Relaxed point defects in Hf2CN4 (P-3m1)

Each is one defect in a periodic cell, named by the atoms that it adds and removes. Nearby atoms may have rearranged, and its site needn't be the most stable one. Unless it was free, the lattice is the bulk crystal's, which may come from another functional.

Hf in place of one N atom (C9Hf19N35, charge +2, atomic moments summing to 0.7 μB), loosely relaxed in r2SCAN:
63
Lattice="5.2721 -3.0438 -8.0403 0 6.0877 -8.0403 5.2721 3.0438 8.0403" pbc="T T T"
C 5.501 3.629 -12.634
Hf 5.632 1.337 -12.467
N 5.777 3.317 -11.47
Hf 3.431 4.049 -9.392
Hf 7.035 4.043 -9.419
Hf 5.143 0.814 -9.314
N 3.512 2.032 -9.003
N 6.898 1.986 -8.995
N 5.238 5.012 -8.998
N 1.655 5.054 -8.904
N 5.242 -1.17 -8.83
N 8.866 4.948 -8.828
N 3.5 3.989 -7.279
N 5.194 0.912 -7.203
N 6.969 4 -7.23
Hf 1.863 5.116 -6.867
Hf 3.5 1.969 -6.759
Hf 6.891 1.991 -6.79
Hf 5.229 5.021 -6.757
Hf 8.667 5.008 -6.664
Hf 5.214 -1.065 -6.616
N 7.08 0.126 -5.252
N 5.24 2.984 -5.273
N 3.438 5.848 -5.258
N 6.849 6.077 -5.329
N 3.476 0 -5.225
N 1.966 2.81 -5.162
N 8.835 3.918 -4.727
C 6.95 6.119 -4.105
C 3.447 0.031 -3.999
C 7.127 0.039 -4.023
C 5.255 3.03 -4.04
C 3.507 5.95 -4.047
C 1.971 2.762 -3.93
C 9.113 3.516 -3.534
N 7.043 6.169 -2.883
N 7.17 -0.071 -2.8
N 3.415 0.068 -2.764
N 5.251 3.078 -2.808
N 3.568 6.05 -2.817
N 1.711 2.991 -2.749
N 8.602 2.833 -2.557
Hf 5.242 7.112 -1.598
Hf 7.042 3.95 -1.371
Hf 1.739 1.021 -1.279
Hf 5.185 0.995 -1.307
Hf 8.729 0.955 -1.309
Hf 3.501 4.152 -1.3
N 6.945 1.909 -0.792
N 3.469 2.133 -0.832
N 5.321 5.174 -0.849
N 5.136 0.962 0.843
N 7.057 3.988 0.774
N 8.753 0.937 0.945
N 1.763 1.051 0.905
N 3.482 4.224 0.857
Hf 5.342 5.029 1.213
Hf 6.967 1.954 1.316
Hf 3.488 2.129 1.299
N 5.341 7.133 1.448
N 5.231 3.096 2.695
C 5.23 3.037 3.926
N 5.233 2.97 5.151

Hf in place of one N atom (C9Hf19N35, charge +4, atomic moments summing to 0.7 μB), loosely relaxed in r2SCAN:
63
Lattice="5.2721 -3.0438 -8.0403 0 6.0877 -8.0403 5.2721 3.0438 8.0403" pbc="T T T"
C 5.25 3.705 -12.653
Hf 5.27 0.514 -12.329
N 5.206 2.629 -12.159
Hf 3.409 4.121 -9.323
Hf 7.14 4.138 -9.314
Hf 5.281 1.008 -9.176
N 3.558 2.084 -8.986
N 7 2.102 -8.987
N 5.271 5.007 -9.005
N 5.271 -1.011 -8.833
N 8.981 5.033 -8.772
N 1.591 5.051 -8.794
N 3.493 4.064 -7.206
N 7.047 4.076 -7.205
N 5.277 1.066 -7.131
Hf 3.518 2.045 -6.7
Hf 7.032 2.052 -6.696
Hf 1.822 5.139 -6.735
Hf 5.27 5.062 -6.738
Hf 8.721 5.139 -6.709
Hf 5.275 -0.924 -6.592
N 3.495 6.045 -5.304
N 7.042 6.045 -5.292
N 3.468 0.089 -5.236
N 7.075 0.102 -5.226
N 5.264 3.117 -5.241
N 1.955 2.724 -5.094
N 8.563 2.789 -5.094
C 3.501 6.112 -4.082
C 7.052 6.11 -4.069
C 3.421 0.037 -4.004
C 7.144 0.03 -3.997
C 5.267 3.134 -4.011
C 2.084 2.78 -3.863
C 8.44 2.805 -3.861
N 3.521 6.18 -2.85
N 3.375 -0.003 -2.773
N 7.212 -0.035 -2.768
N 5.271 3.146 -2.775
N 7.059 6.168 -2.837
N 1.745 3.033 -2.7
N 8.785 3.006 -2.693
Hf 5.274 7.15 -1.693
Hf 5.266 1.014 -1.322
Hf 3.52 4.114 -1.334
Hf 7.031 4.104 -1.333
Hf 1.731 1.021 -1.244
Hf 8.815 1.009 -1.237
N 5.28 5.257 -0.858
N 7.041 2.037 -0.85
N 3.503 2.052 -0.847
N 5.266 0.998 0.824
N 3.502 4.108 0.775
N 7.049 4.088 0.769
N 8.814 1.048 0.938
N 1.73 1.054 0.937
Hf 5.284 5.031 1.182
Hf 7.023 2.047 1.303
Hf 3.523 2.06 1.302
N 5.28 7.169 1.714
N 5.264 3.132 2.71
C 5.273 3.116 3.94
N 5.279 3.108 5.173

Hf in place of one N atom (C9Hf19N35, charge -2, atomic moments summing to 0.6 μB), loosely relaxed in r2SCAN:
63
Lattice="5.2721 -3.0438 -8.0403 0 6.0877 -8.0403 5.2721 3.0438 8.0403" pbc="T T T"
Hf 5.274 1.075 -12.907
C 5.266 2.758 -11.761
N 5.289 3.559 -10.794
Hf 5.253 1.003 -9.913
Hf 6.956 4.043 -9.392
Hf 3.6 4.066 -9.394
N 5.285 -0.9 -8.96
N 3.618 1.991 -8.996
N 6.917 1.974 -8.991
N 1.761 5.07 -8.974
N 8.78 5.096 -8.976
N 5.289 5.133 -8.787
N 3.557 4.033 -7.236
N 7.013 4.024 -7.228
Hf 1.866 5.108 -6.886
Hf 8.685 5.142 -6.886
Hf 5.291 -0.92 -6.844
N 5.265 1.082 -6.841
Hf 7.041 2.04 -6.685
Hf 3.501 2.05 -6.676
Hf 5.285 5.077 -6.678
N 3.499 6.076 -5.303
N 7.06 6.075 -5.305
N 7.214 -0.077 -5.191
N 3.26 0.005 -5.167
N 1.848 3.004 -5.175
N 8.728 2.929 -5.147
N 5.265 3.299 -5.147
C 3.488 6.078 -4.073
C 7.044 6.069 -4.074
C 3.428 0.003 -3.955
C 7.09 -0.017 -3.973
C 1.595 3.132 -3.864
C 5.276 3.131 -3.935
C 8.979 3.108 -3.847
N 6.977 0.042 -2.75
N 2.174 2.761 -2.757
N 3.503 6.093 -2.846
N 7.006 6.077 -2.85
N 3.589 0.004 -2.735
N 8.404 2.802 -2.717
N 5.287 2.968 -2.715
Hf 1.796 1.089 -1.381
Hf 8.752 1.108 -1.369
Hf 3.431 3.99 -1.379
Hf 7.097 4.004 -1.371
Hf 5.263 7.104 -1.356
Hf 5.281 1.025 -1.274
N 5.258 5.071 -0.934
N 3.543 1.99 -0.74
N 7.009 2.006 -0.732
N 1.721 1.032 0.842
N 3.467 4.051 0.785
N 7.052 4.079 0.786
N 5.277 1.032 0.944
N 8.835 1.07 0.861
N 5.259 7.125 0.897
Hf 5.254 4.988 1.137
Hf 3.513 2.03 1.367
Hf 7.032 2.051 1.37
N 5.257 3.111 2.741
C 5.272 3.112 3.97
N 5.29 3.097 5.198

C in place of one N atom (C10Hf18N35, charge -1), loosely relaxed in r2SCAN:
63
Lattice="5.2721 -3.0438 -8.0403 0 6.0877 -8.0403 5.2721 3.0438 8.0403" pbc="T T T"
C 5.27 3.043 -13.292
C 5.275 3.042 -12.006
N 5.284 3.041 -10.74
Hf 5.272 1.038 -9.355
Hf 7.008 4.05 -9.354
Hf 3.532 4.05 -9.354
N 5.274 -1.017 -8.901
N 3.509 2.024 -8.869
N 7.039 2.023 -8.868
N 1.759 5.072 -8.903
N 5.272 5.082 -8.868
N 8.787 5.07 -8.902
N 5.271 1.006 -7.173
N 3.509 4.061 -7.173
N 7.034 4.061 -7.174
Hf 5.274 -1.062 -6.697
Hf 3.515 2.024 -6.724
Hf 7.029 2.026 -6.723
Hf 1.719 5.092 -6.697
Hf 5.273 5.07 -6.723
Hf 8.825 5.09 -6.697
N 3.471 0.012 -5.253
N 7.059 0.009 -5.253
N 1.744 3.007 -5.254
N 8.791 3.009 -5.253
N 3.537 6.114 -5.253
N 6.994 6.116 -5.253
N 5.267 3.044 -5.249
C 3.506 -0.002 -4.024
C 7.036 -0.001 -4.024
C 1.755 3.036 -4.025
C 5.275 3.042 -4.021
C 8.792 3.038 -4.024
C 3.521 6.091 -4.025
C 7.025 6.093 -4.025
N 3.537 -0.004 -2.795
N 7.018 -0.002 -2.794
N 5.283 3.039 -2.792
N 1.772 3.056 -2.796
N 8.786 3.058 -2.794
N 3.516 6.067 -2.795
N 7.045 6.07 -2.795
Hf 1.756 1.016 -1.317
Hf 5.274 1.018 -1.32
Hf 8.79 1.013 -1.315
Hf 3.515 4.059 -1.321
Hf 7.029 4.059 -1.321
Hf 5.271 7.106 -1.315
N 3.525 2.032 -0.865
N 7.026 2.032 -0.864
N 5.274 5.061 -0.866
N 1.776 1.025 0.822
N 5.271 1.021 0.84
N 8.768 1.023 0.825
N 3.518 4.055 0.84
N 7.022 4.054 0.84
N 5.271 7.08 0.823
Hf 3.522 2.03 1.305
Hf 7.025 2.029 1.304
Hf 5.272 5.061 1.304
N 5.264 3.045 2.775
C 5.27 3.042 4.005
N 5.276 3.04 5.233
